Relaxed structures: amorphous Al44Hf24Si21Zr11 oxynitride with 30% N

A learned potential made each cell by melting and quenching, and DFT then relaxed it at 0 K.

A cell of the glass, with its volume free (Al18Hf9N18O42Si8Zr4), relaxed in r2SCAN+rVV10:
99
Lattice="10.5709 0 0 0 10.5709 0 0 0 10.5709" pbc="T T T"
Al 8.107 2.324 0.132
O 9.778 2.819 0.296
N 7.035 3.782 0.365
Al 0.718 0.098 0.724
Al 4.883 6.976 0.842
Zr 8.42 7.435 0.85
O 0.188 6.85 0.93
O 2.405 0.758 0.989
O 7.735 0.914 1.205
O 1.514 3.689 1.179
Hf 3.245 9.249 1.187
Al 5.971 0.608 1.356
Zr 2.997 2.5 1.631
Hf 1.559 5.769 1.741
O 6.378 7.322 1.704
O 5.205 2.135 1.809
O 8.431 5.656 1.768
N 3.282 7.169 1.81
Si 7.417 4.431 1.937
N 10.335 0.537 2.212
N 8.36 8.986 2.177
Si 8.703 0.06 2.437
Hf 10.363 2.906 2.363
N 5.188 9.972 2.428
O 8.235 3.189 2.694
N 6.008 4.596 2.836
Si 5.276 3.134 3.123
N 0.313 4.739 3.12
N 2.575 9.655 3.156
O 1.526 2.103 3.37
O 3.697 3.329 3.356
Hf 6.655 8.535 3.358
Al 3.187 7.418 3.685
Si 4.153 9.94 3.793
N 8.005 0.571 3.898
O 1.475 6.863 3.89
Hf 1.129 0.112 4.258
Al 5.612 5.628 4.276
O 3.87 5.88 4.29
O 5.959 2.403 4.419
Al 8.016 2.352 4.398
O 9.832 2.574 4.423
O 6.993 6.655 4.358
Si 0.444 5.674 4.483
N 4.588 8.435 4.523
Al 0.93 2.945 4.889
O 10.241 9.5 4.924
O 4.172 0.45 5.02
O 9.853 6.619 5.147
O 7.587 8.783 5.162
Al 8.621 10.172 5.337
Al 4.776 1.94 5.716
N 1.123 4.597 5.738
Al 8.168 7.167 5.659
O 2.016 9.541 5.759
O 1.177 1.527 5.926
O 5.425 4.82 5.861
O 7.713 3.066 6.134
O 3.36 2.894 6.207
Hf 3.287 5.157 6.167
Zr 0.684 8.033 6.28
Zr 3.783 8.809 6.458
N 2.648 7.103 6.596
Al 6.844 4.483 6.79
O 7.845 5.891 6.914
N 8.684 0.359 6.972
O 8.948 8.072 7.15
Al 2.249 1.96 7.265
O 5.375 1.733 7.356
Al 8.385 2.04 7.45
Al 0.355 4.408 7.497
O 5.099 9.189 7.843
O 9.702 3.124 7.979
O 3.667 4.87 8.101
N 0.021 6.045 8.127
N 0.662 8.945 8.08
O 2.574 0.485 8.21
Al 8.848 6.634 8.279
N 1.579 3.284 8.545
O 6.331 4.156 8.459
Hf 9.09 9.679 8.488
Si 1.416 10.162 8.947
O 7.572 1.866 9.081
Hf 5.5 2.293 9.15
Si 2.803 4.288 9.315
Al 0.1 2.446 9.361
Al 5.729 9.461 9.408
N 0.103 0.595 9.553
O 7.704 6.16 9.61
Hf 0.866 7.256 9.556
O 7.445 9.279 9.619
O 9.484 7.863 9.681
Si 6.573 5.017 9.854
O 5.401 0.536 10.218
O 3.778 3.194 10.161
O 2.176 5.582 10.169
O 5.207 5.686 10.335
N 1.674 9.211 10.418
O 4.708 8.519 10.51

A cell of the glass, with its volume free (Al17Hf10N19O43Si8Zr5), relaxed in r2SCAN+rVV10:
102
Lattice="10.4896 0 0 0 10.4896 0 0 0 10.4896" pbc="T T T"
O 0.937 5.539 0.221
N 7.966 6.531 0.28
Al 10.305 10.452 0.415
Al 0.706 2.641 0.501
Al 8.437 4.675 0.619
Al 4.242 5.662 0.668
O 2.271 3.492 1.013
O 5.078 4.116 0.986
Hf 1.324 7.612 1.066
Zr 6.267 7.798 1.065
O 4.973 9.387 1.145
Al 5.367 0.62 1.221
O 9.813 3.575 1.152
N 0.956 1.06 1.251
O 3.957 1.698 1.32
Al 2.613 0.361 1.377
O 10.159 8.94 1.43
Al 8.962 7.525 1.463
Si 1.578 4.869 1.617
N 2.728 6.152 1.815
O 2.505 9.085 1.816
O 6.856 0.804 2.015
O 7.685 4.182 2.131
N 5.294 6.275 2.238
O 10.135 6.465 2.233
N 7.627 8.219 2.505
Al 6.012 4.438 2.637
O 9.322 0.302 2.925
O 0.978 4.209 2.978
O 3.03 0.621 3.211
Zr 3.253 2.687 3.158
Zr 9.435 3.508 3.229
Si 3.864 6.215 3.183
Si 7.801 0.649 3.259
O 5.234 2.894 3.39
Al 10.241 9.391 3.422
O 1.019 8.074 3.467
N 3.57 4.707 3.938
Hf 2.643 9.261 3.893
O 7.983 2.061 4.107
Al 10.313 6.71 4.052
Si 7.606 8.395 4.186
N 3.568 7.37 4.439
O 7.246 10.077 4.404
O 6.553 4.717 4.467
O 9.335 5.074 4.46
O 0.918 10.318 4.612
N 9.271 8.253 4.667
O 0.127 2.488 4.797
Al 5.046 3.654 5.1
N 6.527 7.476 5.133
O 0.88 6.109 5.321
O 4.191 9.739 5.262
Si 0.296 1.038 5.547
N 3.432 2.385 5.45
Al 4.85 8.104 5.61
Hf 2.801 5.654 5.665
Si 6.499 5.818 5.705
Hf 7.686 1.46 6.109
O 5.924 2.441 6.163
N 4.887 5.266 6.195
Hf 10.27 4.446 6.254
N 9.492 0.304 6.408
Al 9.6 8.895 6.413
Zr 4.521 0.826 6.558
O 6.381 10.411 6.849
O 1.267 1.458 6.853
Si 2.487 2.696 6.853
N 8.88 3.07 6.876
N 1.773 4.206 6.957
O 0.593 8.368 7.196
N 7.253 5.576 7.268
O 5.201 7.903 7.439
O 3.066 6.484 7.542
O 8.318 8.259 7.489
Al 6.692 8.887 7.721
O 3.483 9.961 7.813
O 10.283 5.636 7.92
Al 7.45 3.72 8.037
N 3.354 2.085 8.209
Hf 4.988 5.737 8.152
O 7.625 1.65 8.301
Hf 9.757 1.472 8.369
Al 2.328 0.569 8.716
O 5.732 3.857 8.719
Zr 8.614 6.496 8.74
Hf 1.7 5.66 8.756
Si 0.782 8.624 8.788
N 0.633 10.305 9.104
O 0.517 2.7 9.259
O 8.345 4.362 9.414
Hf 4.188 8.906 9.438
N 6.423 9.269 9.481
Al 7.162 0.486 9.59
O 3.484 4.871 9.556
O 10.108 7.779 9.642
N 2.141 7.856 9.59
Hf 4.398 2.89 9.961
O 4.881 6.932 10.03
O 8.854 0.606 10.139
O 3.187 0.026 10.177
O 5.805 1.429 10.179

A cell of the glass, with its volume free (Al17Hf9N17O42Si8Zr4), relaxed in r2SCAN+rVV10:
97
Lattice="10.4453 0 0 0 10.4453 0 0 0 10.4453" pbc="T T T"
Si 0.21 8.369 0.123
O 2.242 0.509 0.264
O 8.823 3.231 0.262
O 2.747 3.251 0.378
Hf 4.426 7.069 0.353
O 7.981 5.816 0.497
Al 8.152 10.045 0.574
N 4.938 1.369 0.723
Al 7.423 4.206 0.769
Zr 1.928 5.006 0.8
O 3.929 9.064 0.755
O 9.975 9.847 0.768
Al 9.699 6.009 0.854
O 4.057 5.262 1.144
O 0.511 2.188 1.278
Al 0.92 0.539 1.383
Hf 4.71 3.378 1.373
N 0.41 7.411 1.528
Si 9.685 3.06 1.672
O 7.131 9.536 1.895
Hf 5.158 10.182 1.865
O 5.455 7.319 2.123
N 10.025 4.644 2.156
N 6.746 3.683 2.387
O 8.848 2.041 2.7
O 2.065 5.219 2.757
O 1.141 10.405 3.031
O 6.43 0.93 3.233
Si 7.339 2.315 3.271
Hf 0.106 8.387 3.348
O 4.456 3.753 3.444
O 4.436 9.196 3.622
Si 5.282 7.735 3.659
Al 7.34 9.849 3.804
O 9.086 9.673 3.927
Al 10.263 5.115 3.953
Al 6.101 4.228 4.082
O 9.483 6.73 4.143
O 6.764 8.179 4.32
Zr 2.762 4.492 4.369
O 1.669 7.986 4.415
Al 1.446 0.89 4.547
O 1.773 2.689 4.576
N 4.273 6.821 4.697
N 7.084 2.851 4.869
O 9.713 3.827 5.082
O 1.159 5.53 5.19
Al 3.234 8.525 5.172
N 6.662 5.489 5.431
O 2.68 10.349 5.383
O 7.42 0.139 5.518
Al 9.171 10.251 5.785
N 0.189 0.96 5.897
Si 5.053 5.896 5.921
Hf 8.171 7.265 5.873
O 4.191 4.451 6.006
Al 0.906 7.162 6.003
Al 6.507 1.569 6.11
N 4.692 1.554 6.202
Al 0.55 2.838 6.179
N 9.921 8.452 6.249
Hf 8.132 3.99 6.404
O 4.534 9.186 6.384
Si 3.798 0.214 6.627
O 2.204 8.114 6.811
Al 3.862 2.986 6.938
O 2.1 2.94 7.224
O 4.751 6.528 7.33
N 7.064 8.187 7.392
N 8.702 5.857 7.516
N 7.299 2.494 7.637
Hf 0.708 9.973 7.586
N 9.959 3.583 7.654
O 0.968 6.197 7.683
Al 5.181 8.173 7.707
N 8.944 10.425 7.828
N 2.904 0.258 8.106
Si 10.224 5.18 8.219
Si 7.492 9.65 8.207
O 6.054 0.003 8.304
Al 2.245 7.34 8.469
O 4.221 2.764 8.636
O 0.508 1.234 8.827
Zr 9.047 1.958 8.779
O 3.879 8.267 8.92
Zr 7.733 6.93 9.126
Hf 2.348 1.999 9.198
Hf 5.89 1.819 9.34
N 1.303 8.761 9.358
O 5.869 6.725 9.602
O 7.603 8.975 9.744
Al 2.971 9.637 9.722
O 0.15 5.107 9.878
O 2.619 6.374 9.927
O 9.549 7.423 9.867
O 7.726 1.077 10.2
O 6.068 3.683 10.269

A cell of the glass, with its volume free (Al17Hf10N19O43Si9Zr4), relaxed in r2SCAN+rVV10:
102
Lattice="10.645 0 0 0 10.645 0 0 0 10.645" pbc="T T T"
N 5.425 7.507 0.022
Hf 9.758 5.684 0.14
O 2.572 7.141 0.212
Zr 3.799 8.697 0.286
N 1.619 9.946 0.341
Si 8.208 0.241 0.412
N 3.566 1.238 0.393
Si 6.798 7.027 0.817
O 10.22 7.556 0.833
Hf 10.243 2.612 0.956
N 9.598 10.163 1.077
O 5.408 3.4 1.349
Hf 2.133 5.49 1.285
O 6.973 0.643 1.408
N 0.009 4.496 1.643
O 7.367 8.361 1.765
O 3.949 5.577 1.896
O 4.566 9.553 1.945
Al 0.825 10.458 1.992
Al 3.917 0.561 2.062
N 6.637 5.873 2.078
Al 6.376 2.156 2.229
Si 5.319 4.838 2.254
O 0.432 1.612 2.433
Zr 9.236 8.406 2.829
O 7.867 2.856 2.907
Hf 6.321 9.83 2.919
O 2.442 0.434 2.953
O 1.3 6.366 2.986
O 9.139 6.313 3.144
N 5.26 1.099 3.216
O 2.823 3.491 3.302
Al 10.552 5.273 3.35
N 0.563 9.241 3.412
Al 1.864 2.042 3.469
O 8.244 10.175 3.611
N 5.435 4.347 3.862
Al 1.56 7.787 4.011
Hf 7.107 5.957 4.133
O 3.274 7.732 4.213
Si 7.995 2.787 4.514
Si 3.918 3.919 4.516
O 8.021 7.789 4.703
O 5.803 9.575 4.829
N 0.301 4.455 4.927
Al 0.9 10.444 4.868
O 9.349 2.008 4.99
N 1.353 1.559 5.134
Al 8.44 0.238 5.242
O 7.104 1.593 5.192
Zr 5.173 0.912 5.334
O 7.872 4.244 5.26
Si 3.994 6.928 5.434
N 5.689 6.862 5.372
N 3.98 2.587 5.609
Al 0.131 2.828 5.614
N 3.35 5.241 5.595
O 0.689 7.262 5.58
O 9.981 10.187 5.65
Al 1.385 5.566 5.87
Al 6.741 8.341 5.867
O 1.561 9.694 6.337
O 3.783 0.018 6.463
O 7.717 9.86 6.542
Hf 2.569 1.631 6.833
O 3.242 7.637 6.754
Hf 10.49 8.726 6.928
Al 7.615 4.253 7.063
Al 4.182 4.463 7.244
O 5.867 3.76 7.257
O 0.468 2.629 7.409
Al 2.941 9.408 7.479
O 1.467 5.427 7.62
O 8.124 5.789 7.581
O 5.989 0.846 7.683
N 8.036 2.639 7.864
N 6.683 8.06 7.939
O 3.074 3.264 8.019
Al 6.933 9.972 8.135
Si 6.375 2.369 8.189
O 4.297 5.858 8.409
O 9.416 7.854 8.506
O 1.197 8.416 8.462
O 10.071 10.457 8.54
O 2.425 0.421 8.561
Si 7.962 7.055 8.587
Hf 9.709 1.79 8.697
Hf 2.444 6.869 8.748
Al 5.208 7.406 8.844
N 3.841 8.663 8.906
Zr 1.371 3.866 9.099
O 5.627 2.684 9.551
O 9.919 3.858 9.727
O 7.602 10.196 9.724
O 0.985 5.723 9.989
N 0.901 1.964 10.132
Hf 10.525 9.094 10.143
Si 2.167 0.738 10.176
N 7.896 6.5 10.223
O 8.687 1.763 10.568
Al 4.292 2.869 10.633
O 2.883 4.022 10.582

A cell of the glass, with its volume free (Al18Hf9N18O42Si8Zr4), relaxed in r2SCAN+rVV10:
99
Lattice="10.5109 0 0 0 10.5109 0 0 0 10.5109" pbc="T T T"
Al 5.364 3.02 0.511
O 8.245 4.863 0.547
O 8.671 10.34 0.523
N 1.532 10.127 0.562
O 2.374 5.864 0.811
Al 8.551 8.573 0.839
O 0.034 1.929 0.97
N 7.08 2.105 0.981
Al 10.3 0.121 1.181
Hf 3.565 10.475 1.168
Al 1.369 4.593 1.541
Zr 1.778 7.933 1.504
N 3.671 8.509 1.469
Al 7.664 3.706 1.699
Al 5.544 8.08 1.674
O 5.805 10.011 1.673
N 4.634 1.802 1.778
O 10.083 8.739 1.808
Si 6.181 1.051 2.035
O 2.06 3.126 2.048
O 5.974 4.279 2.007
O 7.409 8.024 2.033
Al 0.825 1.965 2.66
O 10.072 0.627 3.004
Al 3.521 2.504 3.047
O 0.546 5.296 2.954
O 2.351 1.007 3.061
O 8.614 3.374 3.122
N 5.451 6.818 3.212
Si 5.31 5.079 3.304
O 2.637 7.033 3.468
Al 10.166 9.413 3.499
O 6.853 1.003 3.552
N 3.732 4.351 3.611
O 1.328 9.137 3.647
Hf 7.385 7.713 4.045
O 4.153 9.808 3.996
O 0.448 2.867 4.235
Hf 9.525 4.665 4.346
Hf 2.158 5.414 4.406
O 8.798 9.011 4.392
Al 2.45 10.26 4.357
O 4.446 1.97 4.635
Zr 8.634 1.707 4.722
N 6.011 4.479 4.737
Hf 4.17 7.795 4.674
O 8.244 6.116 4.879
Zr 5.632 0.293 5.163
Al 4.493 3.592 5.338
N 6.106 8.589 5.415
O 0.458 5.277 5.729
O 2.222 0.902 5.76
N 8.707 3.535 5.9
O 2.907 8.967 5.935
O 2.643 3.814 6.011
N 3.272 6.37 6.036
O 7.368 0.824 6.117
N 9.985 0.971 6.075
Hf 0.905 2.376 6.141
Hf 7.041 4.947 6.356
O 4.691 0.55 7.017
Al 3.051 10.445 6.956
Si 3.246 5.004 7.093
Al 6.898 8.267 7.106
N 4.769 4.262 7.214
O 0.287 7.187 7.335
Si 0.296 5.433 7.403
O 8.542 8.79 7.486
Hf 8.843 0.29 7.63
O 6.858 6.582 7.551
Hf 2.3 7.721 7.62
O 0.334 3.619 7.664
Al 8.938 3.486 7.873
N 7.177 3.952 8.222
O 9.318 5.338 8.157
N 1.985 5.46 8.214
O 5.73 8.978 8.163
N 2.32 9.624 8.312
Si 5.541 3.621 8.607
Al 5.392 0.542 8.696
Al 9.896 8.025 8.728
O 7.141 0.476 8.865
O 3.798 7.341 8.903
O 10.3 9.839 8.915
O 1.451 1.5 9.05
N 9.219 2.044 9.009
N 4.997 2.224 9.349
Si 4.893 8.389 9.416
Si 1.324 10.396 9.363
Zr 7.362 5.777 9.568
Al 0.297 2.62 9.79
Si 1.535 5.839 9.863
N 0.892 7.384 9.884
O 8.59 7.569 9.908
O 4.481 9.974 9.886
O 5.508 4.625 9.982
Al 8.01 1.278 10.169
O 0.743 4.352 10.363
O 5.866 7.585 10.467

A cell of the glass, with its volume free (Al16Hf9N18O41Si8Zr5), relaxed in r2SCAN+rVV10:
97
Lattice="10.5331 0 0 0 10.5331 0 0 0 10.5331" pbc="T T T"
O 5.848 3.736 0.124
O 7.969 6.028 0.256
Al 8.745 9.579 0.258
Al 9.417 7.096 0.431
O 3.132 1.876 0.475
N 10.22 3.793 0.533
Hf 8.102 3.955 0.534
O 5.299 7.117 0.527
Hf 1.369 0.828 0.591
N 4.919 10.078 0.744
Hf 3.334 8.774 0.756
O 9.76 0.36 0.892
N 3.091 5.232 1.02
N 0.429 6.373 1.001
Al 6.817 7.082 1.499
N 8.358 8.259 1.589
Zr 4.918 4.572 1.695
Si 0.079 4.936 1.819
O 8.124 2.336 1.885
N 2.412 10.147 1.933
Hf 4.127 0.869 2.079
Si 9.383 1.366 2.149
O 0.39 1.84 2.494
O 9.086 4.845 2.481
O 6.62 5.537 2.468
N 4.861 2.705 2.573
Si 2.646 5.823 2.576
O 2.826 7.547 2.557
N 1.231 5.006 3.139
O 6.162 8.208 3.126
O 8.873 0.371 3.374
O 3.87 5.149 3.542
Zr 8.256 8.866 3.533
Al 2.441 9.124 3.57
N 4.184 9.971 4.007
Zr 7.934 4.962 4.084
O 1.184 10.343 4.163
O 6.653 3.426 4.405
Si 5.585 9.097 4.36
O 3.063 1.73 4.47
Hf 4.525 3.263 4.479
O 6.893 10.115 4.522
Zr 0.758 1.778 4.604
O 7.732 6.97 4.646
O 9.341 2.633 4.655
Zr 7.584 1.647 4.769
Al 0.857 4.924 4.917
O 9.789 8.54 4.934
O 9.73 5.477 5.004
O 1.952 8.204 5.042
Si 3.963 0.597 5.322
O 1.586 3.419 5.561
Al 9.173 7.032 5.604
Al 0.663 9.489 5.627
N 5.38 1.508 5.665
O 5.457 8.534 5.939
O 4.391 4.562 6.116
O 0.44 0.692 6.364
N 1.353 5.758 6.534
Al 1.952 7.468 6.601
N 3.222 10.395 6.637
O 7.538 4.57 6.666
O 7.853 1.995 6.885
O 8.066 8.853 7.131
Al 5.8 4.821 7.215
Al 4.208 9.047 7.235
Hf 2.687 4.182 7.285
O 9.382 6.719 7.306
Al 6.086 1.679 7.385
Al 6.555 8.12 7.373
N 0.771 8.776 7.416
O 3.447 7.486 7.462
Si 8.387 3.496 7.603
Si 0.048 5.614 7.666
N 10.021 4.022 7.782
O 6.115 6.464 7.791
O 2.94 2.303 7.935
Hf 1.752 0.507 7.971
O 5.737 3.264 7.963
Al 9.499 8.431 7.982
O 4.142 4.919 8.635
N 5.357 8.823 8.675
N 5.345 1.015 8.918
O 0.643 6.442 8.946
O 8.103 3.259 9.202
O 1.78 4.288 9.185
Hf 4.587 6.792 9.196
O 0.665 1.652 9.308
Al 1.117 8.29 9.27
Al 0.248 3.362 9.392
Hf 4.438 2.729 9.493
N 9.799 8.499 9.767
N 2.046 9.869 9.78
Si 5.769 10.154 9.766
O 2.656 7.333 9.91
O 7.357 10.138 10.014
Al 1.738 5.731 10.335
